Relaxed surfaces of BaNi2As2O8 (R-3)

Miller indices refer to the conventional cell with roughly a = 4.9 Å, c = 23.3 Å. A slab's termination, or an adsorbate's site, needn't be the most stable one. Unless it was free, the lattice is the bulk crystal's, which may come from another functional.

A (01-12) slab (12 As, 6 Ba, 12 Ni and 48 O atoms), relaxed in r2SCAN+rVV10+U:
78
Lattice="8.2383 0 0 0 9.9028 0 0 0 27.3606" pbc="T T F"
O 3.469 1.572 7.893
O 3.469 6.523 7.893
Ni 4.462 0.001 8.44
Ni 4.462 4.953 8.44
O 0.845 2.382 8.565
O 0.845 7.334 8.565
O 5.767 3.499 8.789
O 5.767 8.451 8.789
As 2.448 2.356 8.978
As 2.448 7.308 8.978
O 2.914 4.013 9.225
O 2.914 8.964 9.225
Ba 0.014 4.89 9.807
Ba 0.014 9.841 9.807
O 5.284 0.924 9.982
O 5.284 5.876 9.982
As 5.725 2.574 10.21
As 5.725 7.526 10.21
O 2.504 1.587 10.535
O 2.504 6.539 10.535
O 7.25 2.501 10.873
O 7.25 7.452 10.873
Ni 3.645 4.95 10.998
Ni 3.645 9.902 10.998
O 4.707 3.285 11.395
O 4.707 8.236 11.395
O 1.979 4.176 11.932
O 1.979 9.127 11.932
Ni 3.059 2.472 12.293
Ni 3.059 7.424 12.293
O 7.697 0.009 12.535
O 7.697 4.961 12.535
O 4.234 0.85 12.768
O 4.234 5.802 12.768
As 1.015 0.005 13.114
As 1.015 4.956 13.114
O 1.501 1.628 13.324
O 1.501 6.58 13.324
Ba 6.75 2.476 13.68
Ba 6.75 7.427 13.68
O 3.761 3.323 14.037
O 3.761 8.274 14.037
As 4.247 4.947 14.246
As 4.247 9.898 14.246
O 1.028 4.101 14.593
O 1.028 9.052 14.592
O 5.804 4.942 14.826
O 5.804 9.894 14.826
Ni 2.204 2.479 15.068
Ni 2.204 7.431 15.068
O 3.284 0.776 15.429
O 3.284 5.727 15.429
O 0.555 1.667 15.965
O 0.555 6.618 15.965
Ni 1.617 0.001 16.362
Ni 1.617 4.952 16.362
O 6.25 2.45 16.487
O 6.25 7.402 16.487
O 2.758 3.364 16.826
O 2.758 8.315 16.826
As 7.776 2.377 17.151
As 7.776 7.328 17.151
O 8.216 4.027 17.378
O 8.216 8.979 17.378
Ba 5.248 0.062 17.554
Ba 5.248 5.013 17.554
O 2.348 0.939 18.135
O 2.348 5.89 18.135
As 2.814 2.595 18.382
As 2.814 7.546 18.382
O 7.733 1.452 18.571
O 7.733 6.403 18.571
O 4.418 2.569 18.796
O 4.418 7.52 18.796
Ni 0.8 4.95 18.92
Ni 0.8 9.901 18.92
O 1.793 3.379 19.467
O 1.793 8.331 19.467

A (0001) slab (8 As, 4 Ba, 8 Ni and 32 O atoms), relaxed in r2SCAN+rVV10+U:
52
Lattice="4.9514 0 0 0 8.5761 0 0 0 31.2528" pbc="T T F"
O 4.918 5.989 8.349
Ba 0.008 8.532 8.302
O 2.479 1.143 8.362
As 2.486 1.432 10.02
As 4.943 5.706 9.985
O 0.852 1.379 10.523
O 3.273 2.836 10.508
O 0.811 4.318 10.522
O 3.349 0.059 10.599
O 3.353 5.708 10.6
O 0.781 7.143 10.589
Ni 4.944 2.864 11.692
Ni 2.472 4.296 11.735
Ni 2.487 7.14 11.727
Ni 0.01 8.565 11.87
O 1.639 2.817 12.907
O 4.156 4.277 12.944
O 1.622 5.739 12.946
O 1.714 0.007 12.977
O 4.115 1.481 12.973
O 4.101 7.107 13.003
As 2.482 1.45 13.49
As 4.949 5.694 13.479
O 2.469 1.47 15.148
O 0.007 5.679 15.139
Ba 4.946 2.876 15.649
Ba 2.482 7.129 15.603
O 2.469 4.326 16.114
O 0.007 8.535 16.105
As 2.478 4.31 17.774
As 4.945 8.554 17.763
O 0.762 1.421 18.277
O 3.326 2.898 18.25
O 0.854 4.265 18.307
O 3.271 5.727 18.309
O 0.836 7.187 18.347
O 3.312 8.524 18.28
Ni 2.466 1.44 19.383
Ni 4.94 2.864 19.526
Ni 0.003 5.708 19.518
Ni 2.484 7.14 19.561
O 1.624 0.049 20.731
O 4.079 1.369 20.654
O 1.695 2.862 20.664
O 4.074 4.296 20.653
O 1.665 5.686 20.732
O 4.154 7.168 20.746
As 4.941 8.573 21.233
As 2.484 4.299 21.268
O 4.948 0.286 22.891
O 2.51 4.016 22.905
Ba 2.468 1.473 22.951

A (10-17) slab (8 As, 4 Ba, 8 Ni and 32 O atoms), relaxed in r2SCAN+rVV10+U:
52
Lattice="4.9514 0 0 -2.4757 12.6414 0 0 0 26.4087" pbc="T T F"
O -0.182 9.284 7.928
O 0.016 4.553 8.132
O 0.804 1.817 8.741
O -0.478 12.023 8.889
Ni -2.35 12.555 8.911
O 1.91 10.779 9.003
As 0.24 10.42 9.05
As 0.037 3.306 9.202
Ba -0.081 7.017 9.252
Ni 2.511 1.111 9.709
O 3.386 2.867 9.657
O 2.417 7.518 10.413
O 4.214 0.326 10.635
O 0.828 3.92 10.605
O -0.092 9.803 10.588
O 3.328 5.167 11.436
O 1.681 1.394 11.539
Ni 2.521 3.287 11.455
As 2.448 6.577 11.803
Ba 2.399 10.211 11.818
As 0.045 1.103 11.961
O 0.825 6.253 12.209
O 4.145 2.5 12.45
Ni 0.024 4.369 12.393
O 3.221 7.46 13.044
O 0.02 0.036 13.22
O -0.025 11.075 13.182
O 1.725 3.652 13.358
Ni -0.029 6.742 14.01
O 0.802 8.611 13.952
O -0.83 4.858 14.194
As -0.05 10.008 14.441
Ba 2.548 0.9 14.584
As 2.498 4.534 14.6
Ni 2.426 7.825 14.948
O -1.686 9.717 14.862
O 1.618 5.944 14.967
O 0.087 1.308 15.813
O -0.833 7.192 15.798
O 0.733 10.785 15.766
O 2.528 3.594 15.989
O 1.561 8.245 16.745
Ni 2.435 10.001 16.693
Ba 0.075 4.095 17.15
As -0.041 7.805 17.2
O 3.037 0.333 17.398
As 4.708 0.692 17.351
Ni -0.131 11.198 17.491
O -2.003 11.73 17.512
O -0.809 9.295 17.661
O -0.021 6.559 18.27
O 0.178 1.827 18.473

A (10-14) slab (16 As, 8 Ba, 16 Ni and 64 O atoms), relaxed in r2SCAN+rVV10+U:
104
Lattice="9.9028 0 0 4.9514 9.6117 0 0 0 30.1744" pbc="T T F"
O 3.485 3.09 8.093
O 8.436 3.089 8.093
O 7.506 5.82 8.194
O 12.457 5.82 8.194
Ni 5.016 2.164 8.861
Ni 9.967 2.164 8.861
As 2.653 4.322 8.884
As 7.604 4.322 8.884
O 5.998 3.788 9.247
O 10.95 3.788 9.247
O 1.595 0.97 9.438
O 6.546 0.97 9.438
Ba 7.364 7.581 10.093
Ba 12.316 7.581 10.093
O 3.361 4.643 10.447
O 8.313 4.643 10.447
O 4.074 1.84 10.606
O 9.026 1.84 10.606
As 2.419 1.415 10.853
As 7.371 1.415 10.853
Ni 5.017 3.719 11.052
Ni 9.969 3.719 11.052
O 4.911 7.998 11.253
O 9.862 7.998 11.253
O 5.85 5.51 11.584
O 10.802 5.51 11.584
O 1.635 2.641 11.769
O 6.586 2.641 11.769
O 2.472 0.088 11.87
O 7.424 0.088 11.87
Ni 2.512 4.432 12.269
Ni 7.464 4.432 12.269
As 4.946 6.734 12.349
As 9.898 6.734 12.349
O 3.327 6.304 12.653
O 8.278 6.304 12.653
O 4.214 3.534 12.962
O 9.165 3.534 12.962
Ba 4.926 0.63 13.307
Ba 9.877 0.63 13.307
O 5.734 7.239 13.776
O 10.686 7.239 13.776
O 6.596 4.436 14.142
O 11.547 4.436 14.142
As 4.97 3.985 14.43
As 9.922 3.985 14.43
Ni 7.424 6.272 14.5
Ni 12.376 6.272 14.5
O 2.469 1.068 14.74
O 7.421 1.068 14.74
O 8.256 8.084 14.976
O 13.207 8.084 14.976
O 4.123 5.26 15.199
O 9.074 5.26 15.199
O 4.958 2.665 15.435
O 9.909 2.665 15.435
Ni 4.954 7.073 15.674
Ni 9.906 7.073 15.674
As 7.408 9.359 15.744
As 12.36 9.359 15.744
O 5.783 8.909 16.033
O 10.734 8.909 16.033
O 6.644 6.106 16.399
O 11.595 6.106 16.399
Ba 2.501 3.102 16.867
Ba 7.453 3.102 16.867
O 3.213 0.198 17.212
O 8.165 0.198 17.212
O 4.1 7.04 17.522
O 9.052 7.04 17.522
As 7.432 6.61 17.826
As 12.384 6.61 17.826
Ni 4.915 8.913 17.906
Ni 9.866 8.913 17.906
O 4.955 3.645 18.304
O 9.906 3.645 18.304
O 0.841 1.092 18.406
O 5.792 1.092 18.406
O 6.528 7.834 18.59
O 11.48 7.834 18.59
O 7.468 5.346 18.922
O 12.419 5.346 18.922
Ni 2.41 0.014 19.123
Ni 7.361 0.014 19.123
As 5.008 2.317 19.322
As 9.959 2.317 19.321
O 3.353 1.892 19.568
O 8.304 1.892 19.568
O 9.017 8.701 19.727
O 13.969 8.701 19.727
Ba 5.014 5.764 20.081
Ba 9.965 5.764 20.081
O 5.832 2.763 20.737
O 10.784 2.763 20.737
O 6.38 9.557 20.928
O 11.332 9.557 20.928
Ni 2.412 1.569 21.313
Ni 7.363 1.569 21.313
As 4.774 9.023 21.291
As 9.726 9.023 21.291
O 4.873 7.525 21.98
O 9.824 7.525 21.98
O 3.942 0.643 22.081
O 8.894 0.643 22.081

A (01-15) slab (8 As, 4 Ba, 8 Ni and 32 O atoms), relaxed in r2SCAN+rVV10+U:
52
Lattice="4.9514 0 0 2.4757 10.5249 0 0 0 28.7957" pbc="T T F"
O 4.376 4.542 7.815
O 1.792 3.3 8.692
O 4.423 1.929 8.947
As 5.073 3.556 8.928
Ni 2.527 1.584 9.122
O 5.044 7.411 9.138
O 5.686 10.185 9.298
Ba 2.739 5.876 9.479
As 4.98 8.796 10.035
Ni 4.944 0.432 10.08
O 4.8 4.234 10.445
O 3.333 9.196 10.365
O 1.644 1.438 10.886
O 5.794 8.489 11.505
O 4.133 0.679 11.917
O 2.477 4.907 12.082
As 2.49 0.98 12.309
Ni 2.494 9.311 12.287
O 3.274 7.467 12.573
Ba 4.97 3.578 12.913
O 4.175 10.193 13.054
As 2.471 6.114 13.221
Ni 4.962 8.311 13.325
O 2.475 2.23 13.403
O 5.791 6.455 13.603
O 6.6 9.235 14.181
O 3.299 5.536 14.611
O 4.108 8.316 15.189
O 4.948 2.016 15.388
Ni 4.937 6.46 15.467
As 2.476 8.657 15.571
O 5.724 4.578 15.737
Ba 2.452 0.668 15.877
O 6.624 7.304 16.219
As 4.933 3.265 16.482
Ni 2.454 5.46 16.505
O 2.47 9.864 16.71
O 3.29 3.567 16.874
O 4.105 6.281 17.287
O 0.828 2.807 17.905
O 2.622 0.009 18.345
O 1.614 5.574 18.427
Ni 2.479 3.813 18.711
As 4.919 5.973 18.757
Ba 2.208 8.894 19.311
O 4.213 4.585 19.493
Ni 4.895 2.661 19.668
O 4.854 7.358 19.654
O 3 2.315 19.843
As 2.349 0.689 19.862
O 0.679 0.945 20.099
O 5.523 10.228 20.976

A (02-21) slab (20 As, 10 Ba, 20 Ni and 80 O atoms), relaxed in r2SCAN+rVV10+U:
130
Lattice="9.9028 0 0 -2.4757 15.5187 0 0 0 27.4094" pbc="T T F"
O -0.939 10.371 7.885
O 4.051 10.433 7.887
Ni 2.464 11.535 8.145
O 0.935 12.751 8.084
Ni 7.42 11.501 8.175
O 5.966 12.874 8.158
Ba 7.388 15.294 8.79
O -0.083 8.064 9.237
O 4.836 8.061 9.207
As -0.115 9.722 9.203
As 4.818 9.719 9.206
O 1.54 10.231 9.32
O 6.477 10.22 9.335
O -1.545 12.703 9.425
O 3.384 12.665 9.462
As 0.132 13.225 9.478
As 5 13.187 9.535
O -0.099 14.865 9.655
O 5.063 14.834 9.778
O 9.028 2.445 10.004
O 4.085 2.578 10.024
Ni 7.444 3.632 10.298
Ni 2.54 3.693 10.324
O 1.048 4.994 10.317
O 6.011 4.996 10.337
Ba 2.423 7.652 10.645
Ba 7.381 7.661 10.664
O -0.881 10.195 10.69
O 4.05 10.16 10.701
Ni 2.475 11.424 10.847
Ni 7.427 11.415 10.846
O 5.743 12.515 10.938
O 0.817 12.596 10.924
O 0.012 0.237 11.325
As 4.855 1.847 11.337
O 4.895 0.2 11.364
As -0.072 1.9 11.406
O 1.56 2.422 11.465
O 6.514 2.366 11.455
O 8.401 4.766 11.579
O 3.43 4.864 11.614
As 0.125 5.32 11.706
As 5.085 5.333 11.724
O 0.021 6.957 11.946
O 5.023 6.975 11.969
O 6.661 10.048 12.196
O 1.694 10.077 12.184
Ni -0.008 11.217 12.234
Ni 4.945 11.174 12.248
O 3.329 12.449 12.408
O -1.633 12.467 12.389
Ba 0.021 15.081 12.584
Ba 4.853 15.113 12.588
O 4.066 2.299 12.813
O 9.019 2.279 12.856
Ni 2.499 3.532 13.026
Ni 7.419 3.494 13.002
O 0.825 4.647 13.122
O 5.776 4.63 13.128
O 2.483 7.798 13.399
O 7.477 7.783 13.44
As 2.476 9.45 13.573
As 7.449 9.434 13.593
O -0.842 9.992 13.655
O 4.104 9.958 13.664
O 0.848 12.33 13.743
O 5.794 12.296 13.751
As 2.476 12.838 13.834
As 7.405 12.854 13.814
O 2.469 14.489 14.008
O 7.377 14.505 13.966
O 1.651 2.143 14.28
O 6.603 2.126 14.286
Ni 4.928 3.241 14.382
Ni 0.008 3.279 14.406
O 3.361 4.474 14.595
O 8.311 4.493 14.552
Ba 0.099 7.177 14.82
Ba 4.931 7.209 14.824
O 1.623 9.839 14.998
O 6.585 9.821 15.017
Ni 0.006 11.114 15.158
Ni 4.959 11.071 15.172
O -1.709 12.24 15.211
O 3.258 12.211 15.223
O -0.072 15.316 15.438
O 4.931 15.334 15.461
As 2.342 1.44 15.684
As 7.303 1.453 15.701
O 3.997 1.908 15.793
O 8.929 2.006 15.829
O 5.867 4.35 15.942
O 0.913 4.406 15.953
As 7.5 4.872 16.002
O 2.533 6.573 16.045
As 2.573 4.925 16.072
O 7.415 6.535 16.083
O 4.135 9.692 16.482
O -0.791 9.773 16.469
Ni 2.477 10.865 16.559
Ni 7.428 10.874 16.561
O 0.901 12.129 16.705
O 5.833 12.093 16.716
Ba 7.473 14.629 16.742
Ba 2.529 14.638 16.761
O 1.416 1.775 17.071
O 6.379 1.778 17.091
Ni -0.016 3.141 17.11
Ni 4.887 3.079 17.083
O 3.343 4.194 17.384
O 8.302 4.327 17.404
O -0.111 7.455 17.629
O 5.052 7.424 17.753
As -0.048 9.102 17.872
As 4.82 9.064 17.929
O 1.568 9.624 17.944
O 6.497 9.586 17.982
O -1.525 12.068 18.071
O 3.412 12.058 18.086
As 0.134 12.57 18.2
As 5.067 12.567 18.203
O 0.116 14.228 18.199
O 5.035 14.225 18.169
Ba 7.467 6.996 18.619
O -1.014 9.415 19.248
Ni 7.434 10.789 19.232
O 4.017 9.538 19.323
Ni 2.488 10.754 19.262
O 0.901 11.856 19.519
O 5.891 11.919 19.522

A (10-17) slab (8 As, 4 Ba, 8 Ni and 32 O atoms), relaxed in r2SCAN+rVV10+U:
52
Lattice="4.9514 0 0 -2.4757 12.6414 0 0 0 26.439" pbc="T T F"
O 0.643 5.553 8.112
O -0.526 2.687 8.212
O 2.4 10.26 8.171
As 0.143 4.051 8.855
O 3.174 7.494 8.862
Ni 2.379 5.552 9.126
Ba 4.918 0.038 9.221
As 2.427 8.998 9.246
O 1.614 3.662 9.586
O 0.832 8.568 9.719
Ni -0.078 6.764 9.794
O -0.913 4.861 9.992
O 2.472 0.687 10.389
O -1.721 9.723 10.612
O 1.618 6.102 10.897
O 0.84 10.982 11.436
Ni -0.016 9.112 11.464
O -0.877 7.268 11.658
As -0.007 12.412 11.799
Ba 2.494 3.508 11.969
As 2.451 6.989 12.08
O -1.644 12.105 12.18
Ni 2.472 10.221 12.411
O 1.591 8.392 12.533
O 3.259 0.646 13.028
O 0.001 4.137 12.972
O -0.787 9.529 13.402
O 2.471 6.038 13.461
O 0.881 1.783 13.897
Ni 2.476 12.596 14.019
O 1.64 10.711 14.249
As 0.022 3.186 14.352
Ba -0.022 6.667 14.465
As 0.004 10.405 14.632
O 3.349 2.907 14.774
Ni 2.488 1.063 14.967
O -0.844 11.835 14.994
O 0.854 4.073 15.535
O 4.193 0.452 15.817
O 0 9.487 16.041
O 3.385 5.312 16.44
Ni 2.551 3.41 16.638
O 1.641 1.606 16.712
O 0.859 6.512 16.847
As 0.046 1.176 17.184
Ba 2.505 10.134 17.212
Ni 0.093 4.621 17.306
O 4.25 2.68 17.569
As 2.33 6.122 17.578
O 3 7.487 18.22
O 1.83 4.62 18.321
O -2.404 12.554 18.258

A (10-11) slab (16 As, 8 Ba, 16 Ni and 64 O atoms), relaxed in r2SCAN+rVV10+U:
104
Lattice="8.2383 0 0 -2.9759 9.4451 0 0 0 32.666" pbc="T T F"
O 4.648 2.479 8.371
O 3.274 7.325 8.423
Ba 5.243 9.424 8.386
Ni 3.121 3.633 8.768
O 1.557 4.783 8.808
Ni 1.572 8.307 8.802
O -0.078 9.444 8.838
O 7.309 2.227 9.301
O 5.774 7.151 9.426
As 5.693 1.972 9.589
O 5.664 0.215 9.67
O 4.226 4.905 9.736
As 4.222 6.602 9.66
O 2.532 2.456 10.246
As 2.551 0.744 10.335
As 1.005 5.406 10.278
O 1.009 7.149 10.252
O 0.981 0.334 10.729
O -0.513 4.973 10.758
O 5.286 2.538 11.158
O 3.753 7.22 11.195
Ni 3.698 3.787 11.417
Ni 2.204 8.479 11.407
O 3.547 0.204 11.6
O 2.036 4.913 11.58
Ba -0.026 2.619 12.133
Ba -1.454 7.225 12.117
O 6.262 0.27 12.624
O 4.774 5.003 12.656
Ni 4.602 1.46 12.816
Ni 3.069 6.16 12.819
O 3.01 2.723 13.03
O 1.492 7.446 13.03
O 0.565 0.157 13.617
O -0.932 4.906 13.668
As 5.746 4.415 13.935
As 4.269 9.122 13.902
O 5.744 2.704 13.963
O 4.229 7.415 13.963
O 4.02 0.378 14.464
As 2.506 3.378 14.531
O 2.513 5.088 14.481
As 1.016 8.114 14.534
O 0.951 2.879 14.826
O -0.539 7.625 14.842
O 6.756 0.345 15.402
O 5.246 5.069 15.432
Ni 5.173 1.628 15.612
Ni 3.666 6.349 15.622
O 3.495 2.802 15.803
O 2.003 7.531 15.805
Ba 1.472 0.461 16.319
Ba 0.016 5.2 16.347
O 6.231 2.859 16.863
O 4.748 7.574 16.861
Ni 3.084 8.756 17.044
Ni 4.553 4.032 17.054
O 4.48 0.591 17.234
O 2.971 5.315 17.264
O 0.537 2.781 17.84
O -0.949 7.48 17.824
As 7.221 2.282 18.135
As 5.735 6.991 18.132
O 7.213 0.572 18.185
O 5.706 5.283 18.202
As 3.98 1.245 18.731
O 3.983 2.956 18.703
O 2.522 7.691 18.703
As 2.481 5.983 18.764
O 2.42 0.754 18.998
O 0.923 5.503 19.049
O 6.716 2.937 19.636
O 5.258 7.659 19.636
Ni 3.681 8.945 19.847
Ni 5.124 4.2 19.85
O 4.953 0.657 20.01
O 3.464 5.39 20.042
Ba 1.514 3.041 20.533
Ba -0.034 7.88 20.549
O 7.69 0.747 21.086
O 6.18 5.457 21.066
Ni 6.028 1.873 21.249
Ni 4.546 6.626 21.259
O 4.44 3.122 21.508
O 2.998 7.885 21.471
O 2.001 0.687 21.908
O 0.507 5.327 21.937
As -1.063 4.916 22.331
As 0.483 0.254 22.388
O 7.194 3.204 22.42
O -2.497 7.956 22.414
O 5.5 0.755 22.93
O 4.062 5.445 22.996
As 2.529 8.503 23.006
As 4.033 3.689 23.077
O 0.976 7.955 23.24
O 2.418 3.434 23.365
O -1.41 5.662 23.828
O -0.069 0.877 23.858
Ni 6.605 2.027 23.898
Ni 5.178 6.798 23.864
O 3.476 7.78 24.243
O 5.078 3.181 24.295
Ba 1.507 5.681 24.28
